Relaxed surfaces of Cu2HgSnTe4 (I-42m)

Miller indices refer to the conventional cell with roughly a = 6.3 Å, c = 12.6 Å. A slab's termination, or an adsorbate's site, needn't be the most stable one. Unless it was free, the lattice is the bulk crystal's, which may come from another functional.

A (102) slab with NH3 added as an adsorbate (8 Cu, 3 H, 4 Hg, 1 N, 4 Sn and 16 Te atoms), relaxed in r2SCAN with the first 16 atoms held:
36
Lattice="6.2574 0 0 0 17.5969 0 0 0 21.2109" pbc="T T F"
Te 1.404 6.551 5.793
Sn 6.034 8.92 5.933
Te 1.532 15.291 5.903
Te 1.69 2.546 5.952
Te 1.618 11.046 6.203
Hg 0.457 0.216 6.569
Cu 0.285 4.498 6.708
Cu 0.387 13.182 6.676
Hg 2.943 6.657 8.099
Te 4.61 13.006 8.123
Cu 2.894 2.166 8.167
Te 4.545 4.202 8.192
Sn 3.051 15.356 8.231
Cu 3.124 10.897 8.252
Te 4.536 0.161 8.404
Te 4.669 8.889 8.44
Te 1.411 10.806 10.221
Te 1.401 1.996 10.305
Sn 6.172 4.388 10.484
Hg 6.154 13.274 10.509
Cu 5.994 0 10.564
Te 1.45 6.741 10.574
Cu 6.105 8.773 10.616
Te 1.47 15.615 10.567
Hg 3.534 1.929 12.142
Cu 3.448 6.5 12.055
Cu 3.483 15.396 12.062
Sn 3.243 10.891 12.275
Te 4.676 4.454 12.833
Te 4.677 8.597 12.776
Te 4.536 13.262 12.926
Te 4.899 17.287 12.863
H 0.956 10.045 13.712
H 1.003 11.675 13.826
N 1.577 10.835 13.9
H 1.914 10.76 14.854

A (102) slab with NH3 added as an adsorbate (8 Cu, 3 H, 4 Hg, 1 N, 4 Sn and 16 Te atoms), relaxed in r2SCAN with the first 16 atoms held:
36
Lattice="6.2574 0 0 0 17.5969 0 0 0 21.2109" pbc="T T F"
Te 1.404 6.551 5.793
Sn 6.034 8.92 5.933
Te 1.532 15.291 5.903
Te 1.69 2.546 5.952
Te 1.618 11.046 6.203
Hg 0.457 0.216 6.569
Cu 0.285 4.498 6.708
Cu 0.387 13.182 6.676
Hg 2.943 6.657 8.099
Te 4.61 13.006 8.123
Cu 2.894 2.166 8.167
Te 4.545 4.202 8.192
Sn 3.051 15.356 8.231
Cu 3.124 10.897 8.252
Te 4.536 0.161 8.404
Te 4.669 8.889 8.44
Te 1.407 1.987 10.318
Te 1.553 10.821 10.289
Cu 0.017 8.786 10.446
Sn 6.167 4.396 10.475
Te 1.419 15.522 10.518
Cu 6.031 17.564 10.545
Te 1.521 6.696 10.573
Hg 6.09 13.051 10.608
Cu 3.421 15.235 12.001
Hg 3.596 1.917 12.146
Cu 3.199 6.587 12.545
Te 4.709 8.641 12.459
Te 4.65 4.469 12.804
Sn 2.912 10.805 12.813
Te 4.828 17.184 12.765
Te 4.544 13.174 12.908
H 1.205 7.415 14.007
N 1.842 6.632 14.13
H 1.261 5.798 14.152
H 2.267 6.73 15.046

A (102) slab (8 Cu, 4 Hg, 4 Sn and 16 Te atoms), relaxed in r2SCAN with the first 16 atoms held:
32
Lattice="6.2574 0 0 0 17.5969 0 0 0 21.2109" pbc="T T F"
Te 1.404 6.551 5.793
Sn 6.034 8.92 5.933
Te 1.532 15.291 5.903
Te 1.69 2.546 5.952
Te 1.618 11.046 6.203
Hg 0.457 0.216 6.569
Cu 0.285 4.498 6.708
Cu 0.387 13.182 6.676
Hg 2.943 6.657 8.099
Te 4.61 13.006 8.123
Cu 2.894 2.166 8.167
Te 4.545 4.202 8.192
Sn 3.051 15.356 8.231
Cu 3.124 10.897 8.252
Te 4.536 0.161 8.404
Te 4.669 8.889 8.44
Te 1.403 1.958 10.301
Te 1.542 10.834 10.27
Sn 6.178 4.362 10.481
Cu 0.004 8.82 10.45
Te 1.418 15.517 10.519
Cu 6.023 17.549 10.545
Te 1.485 6.711 10.591
Hg 6.069 13.066 10.616
Cu 3.523 6.535 12.037
Cu 3.413 15.216 12.006
Hg 3.579 1.894 12.134
Te 4.75 8.677 12.497
Te 4.658 4.419 12.806
Sn 2.904 10.798 12.779
Te 4.822 17.168 12.761
Te 4.536 13.165 12.923
